Relaxed structures: Fm-3m Pt(100) on Fm-3m MnO(100)

5 cells of Pt(100) on 2 of MnO(100), with [031] along [01-1]; the film is strained by +1.0% and −1.0% in the plane and +0.2% along its normal. The learned potential PET-MAD placed the film on the substrate, for up to three pairs of terminations. DFT then relaxed up to 6 Å on each side of the interface, with the rest of the substrate held and the rest of the film rigid, and the same atoms of each slab alone.

The strained slab of Fm-3m Pt(100) alone (Pt30), relaxed in r2SCAN+rVV10:
30
Lattice="0 6.158 0 -6.2823 0 0 0 0 23.04" pbc="T T F"
Pt -4.059 0.259 6.686
Pt -1.546 1.491 6.686
Pt -5.315 2.723 6.686
Pt -2.802 3.954 6.686
Pt -0.289 5.186 6.686
Pt -5.943 0.875 8.593
Pt -3.43 2.107 8.593
Pt -0.917 3.338 8.593
Pt -4.687 4.57 8.593
Pt -2.174 5.802 8.593
Pt -4.058 0.259 10.541
Pt -1.545 1.491 10.541
Pt -5.315 2.722 10.541
Pt -2.802 3.954 10.541
Pt -0.289 5.186 10.541
Pt -5.942 0.875 12.498
Pt -3.429 2.107 12.498
Pt -0.917 3.338 12.498
Pt -4.686 4.57 12.498
Pt -2.173 5.801 12.498
Pt -4.057 0.259 14.461
Pt -1.544 1.49 14.461
Pt -5.314 2.722 14.461
Pt -2.801 3.954 14.461
Pt -0.288 5.185 14.461
Pt -5.944 0.876 16.375
Pt -3.431 2.108 16.375
Pt -0.918 3.34 16.375
Pt -4.687 4.571 16.375
Pt -2.174 5.803 16.375
